Relaxed surfaces of SnSe2 (Fd-3m)

Miller indices refer to the conventional cell with roughly a = 10.8 Å. A slab's termination, or an adsorbate's site, needn't be the most stable one. Unless it was free, the lattice is the bulk crystal's, which may come from another functional.

A (111) slab (32 Se and 16 Sn atoms), relaxed in r2SCAN+rVV10:
48
Lattice="7.6668 0 0 0 13.2793 0 0 0 26.7999" pbc="T T F"
Sn 1.986 5.718 7.064
Se 5.931 10.677 8.47
Se 7.138 12.771 8.455
Se 1.952 3.441 8.56
Se 5.736 3.351 8.577
Se 0.04 6.742 8.678
Se 3.919 6.742 8.711
Se 3.46 0.179 8.837
Se 1.928 10.016 8.752
Sn 5.534 1.106 10.119
Sn 0.02 4.451 10.14
Sn 3.864 4.476 10.206
Sn 3.801 11.281 10.221
Sn 1.983 7.788 10.28
Sn 0.074 11.054 10.487
Se 7.645 2.153 11.566
Se 3.821 2.307 11.815
Se 1.945 5.54 11.775
Se 5.824 5.545 11.774
Se 3.913 8.981 11.779
Se 0.055 8.811 11.884
Se 5.737 12.24 11.853
Se 1.937 12.23 11.965
Sn 5.845 3.301 13.282
Sn 2.012 9.981 13.462
Se 5.77 1.052 14.779
Se 1.903 1.042 14.891
Se 3.888 4.471 14.86
Se 7.654 10.975 14.929
Se 0.08 4.301 14.965
Se 1.991 7.736 14.97
Se 5.779 7.742 14.969
Se 3.812 11.129 15.178
Sn 3.908 2.228 16.257
Sn 7.634 2.001 16.523
Sn 5.816 5.493 16.464
Sn 0.03 8.806 16.538
Sn 3.854 8.83 16.604
Sn 1.7 12.176 16.625
Se 7.293 13.103 17.907
Se 5.761 3.266 17.992
Se 0.086 6.54 18.033
Se 3.874 6.54 18.066
Se 5.785 9.84 18.184
Se 1.903 9.931 18.167
Se 3.304 0.511 18.289
Se 2.098 2.605 18.274
Sn 5.82 7.564 19.68

A (111) slab with H added as an adsorbate (1 H, 32 Se and 16 Sn atoms), relaxed in r2SCAN+rVV10 with the first 33 atoms held:
49
Lattice="7.6668 0 0 0 13.2793 0 0 0 26.7999" pbc="T T F"
Sn 1.986 5.718 5.814
Se 5.931 10.677 7.22
Se 7.138 12.771 7.205
Se 1.952 3.441 7.31
Se 5.736 3.351 7.327
Se 0.04 6.742 7.428
Se 3.919 6.742 7.461
Se 1.928 10.016 7.502
Se 3.46 0.179 7.587
Sn 5.534 1.106 8.869
Sn 0.02 4.451 8.89
Sn 3.864 4.476 8.956
Sn 1.983 7.788 9.03
Sn 3.801 11.281 8.971
Sn 0.074 11.054 9.237
Se 7.645 2.153 10.316
Se 1.945 5.54 10.525
Se 5.824 5.545 10.524
Se 3.913 8.981 10.529
Se 3.821 2.307 10.565
Se 0.055 8.811 10.634
Se 5.737 12.24 10.603
Se 1.937 12.23 10.715
Sn 5.845 3.301 12.032
Sn 2.012 9.981 12.212
Se 5.77 1.052 13.529
Se 1.903 1.042 13.641
Se 3.888 4.471 13.61
Se 0.08 4.301 13.715
Se 1.991 7.736 13.72
Se 5.779 7.742 13.719
Se 7.654 10.975 13.679
Se 3.812 11.129 13.928
Sn 3.885 2.242 15.045
Sn 7.617 2.077 15.205
Sn 5.79 5.49 15.229
Sn 0.028 8.778 15.296
Sn 1.761 12.138 15.319
Sn 3.848 8.808 15.362
H 6.281 12.554 15.858
Se 5.748 3.242 16.787
Se 0.076 6.508 16.806
Se 3.85 6.526 16.843
Se 7.277 13.111 16.787
Se 1.889 9.93 16.927
Se 5.773 9.818 16.952
Se 3.152 0.471 17.141
Se 1.997 2.584 17.064
Sn 5.809 7.537 18.446

A (111) slab with H added as an adsorbate (1 H, 32 Se and 16 Sn atoms), relaxed in r2SCAN+rVV10 with the first 33 atoms held:
49
Lattice="7.6668 0 0 0 13.2793 0 0 0 26.7999" pbc="T T F"
Sn 1.986 5.718 5.814
Se 5.931 10.677 7.22
Se 7.138 12.771 7.205
Se 1.952 3.441 7.31
Se 5.736 3.351 7.327
Se 0.04 6.742 7.428
Se 3.919 6.742 7.461
Se 1.928 10.016 7.502
Se 3.46 0.179 7.587
Sn 5.534 1.106 8.869
Sn 0.02 4.451 8.89
Sn 3.864 4.476 8.956
Sn 1.983 7.788 9.03
Sn 3.801 11.281 8.971
Sn 0.074 11.054 9.237
Se 7.645 2.153 10.316
Se 1.945 5.54 10.525
Se 5.824 5.545 10.524
Se 3.913 8.981 10.529
Se 3.821 2.307 10.565
Se 0.055 8.811 10.634
Se 5.737 12.24 10.603
Se 1.937 12.23 10.715
Sn 5.845 3.301 12.032
Sn 2.012 9.981 12.212
Se 5.77 1.052 13.529
Se 1.903 1.042 13.641
Se 3.888 4.471 13.61
Se 0.08 4.301 13.715
Se 1.991 7.736 13.72
Se 5.779 7.742 13.719
Se 7.654 10.975 13.679
Se 3.812 11.129 13.928
Sn 3.903 2.22 15.018
Sn 5.822 5.436 15.173
Sn 7.623 1.981 15.28
Sn 0.064 8.825 15.253
Sn 3.825 8.859 15.319
Sn 1.699 12.185 15.384
Se 7.284 13.079 16.683
Se 5.759 3.257 16.769
Se 0.103 6.522 16.896
Se 3.807 6.512 16.886
Se 1.904 9.926 16.941
Se 2.079 2.589 17.049
Se 5.778 9.902 17.013
Se 3.309 0.509 17.059
Sn 5.778 7.586 18.076
H 5.794 7.5 19.779

A (111) slab (32 Se and 16 Sn atoms), relaxed in HSE06+D4 with the first 33 atoms held:
48
Lattice="7.6668 0 0 0 13.2793 0 0 0 26.7999" pbc="T T F"
Sn 1.986 5.718 5.814
Se 5.931 10.677 7.22
Se 7.138 12.771 7.205
Se 1.952 3.441 7.31
Se 5.736 3.351 7.327
Se 0.04 6.742 7.428
Se 3.919 6.742 7.461
Se 1.928 10.016 7.502
Se 3.46 0.179 7.587
Sn 5.534 1.106 8.869
Sn 0.02 4.451 8.89
Sn 3.864 4.476 8.956
Sn 1.983 7.788 9.03
Sn 3.801 11.281 8.971
Sn 0.074 11.054 9.237
Se 7.645 2.153 10.316
Se 1.945 5.54 10.525
Se 5.824 5.545 10.524
Se 3.913 8.981 10.529
Se 3.821 2.307 10.565
Se 0.055 8.811 10.634
Se 5.737 12.24 10.603
Se 1.937 12.23 10.715
Sn 5.845 3.301 12.032
Sn 2.012 9.981 12.212
Se 5.77 1.052 13.529
Se 1.903 1.042 13.641
Se 3.888 4.471 13.61
Se 0.08 4.301 13.715
Se 1.991 7.736 13.72
Se 5.779 7.742 13.719
Se 7.654 10.975 13.679
Se 3.812 11.129 13.928
Sn 3.912 2.23 14.976
Sn 7.636 2.006 15.249
Sn 5.817 5.496 15.184
Sn 0.035 8.807 15.26
Sn 3.855 8.833 15.329
Sn 1.705 12.177 15.346
Se 7.307 13.111 16.615
Se 5.759 3.27 16.694
Se 0.077 6.54 16.732
Se 3.876 6.552 16.768
Se 5.796 9.822 16.89
Se 1.908 9.936 16.87
Se 3.294 0.523 16.99
Se 2.091 2.6 16.975
Sn 5.82 7.555 18.381

A (111) slab with H added as an adsorbate (1 H, 32 Se and 16 Sn atoms), relaxed in HSE06+D4 with the first 33 atoms held:
49
Lattice="7.6668 0 0 0 13.2793 0 0 0 26.7999" pbc="T T F"
Sn 1.986 5.718 5.814
Se 5.931 10.677 7.22
Se 7.138 12.771 7.205
Se 1.952 3.441 7.31
Se 5.736 3.351 7.327
Se 0.04 6.742 7.428
Se 3.919 6.742 7.461
Se 1.928 10.016 7.502
Se 3.46 0.179 7.587
Sn 5.534 1.106 8.869
Sn 0.02 4.451 8.89
Sn 3.864 4.476 8.956
Sn 1.983 7.788 9.03
Sn 3.801 11.281 8.971
Sn 0.074 11.054 9.237
Se 7.645 2.153 10.316
Se 1.945 5.54 10.525
Se 5.824 5.545 10.524
Se 3.913 8.981 10.529
Se 3.821 2.307 10.565
Se 0.055 8.811 10.634
Se 5.737 12.24 10.603
Se 1.937 12.23 10.715
Sn 5.845 3.301 12.032
Sn 2.012 9.981 12.212
Se 5.77 1.052 13.529
Se 1.903 1.042 13.641
Se 3.888 4.471 13.61
Se 0.08 4.301 13.715
Se 1.991 7.736 13.72
Se 5.779 7.742 13.719
Se 7.654 10.975 13.679
Se 3.812 11.129 13.928
Sn 3.889 2.249 15.033
Sn 7.61 2.078 15.187
Sn 5.789 5.5 15.185
Sn 0.029 8.781 15.294
Sn 3.847 8.811 15.338
Sn 1.755 12.141 15.274
H 6.281 12.551 15.8
Se 7.28 13.095 16.73
Se 5.76 3.275 16.752
Se 0.044 6.482 16.763
Se 3.838 6.515 16.767
Se 5.756 9.795 16.943
Se 1.908 9.969 16.885
Se 1.986 2.528 17.039
Se 3.087 0.411 17.112
Sn 5.776 7.502 18.4
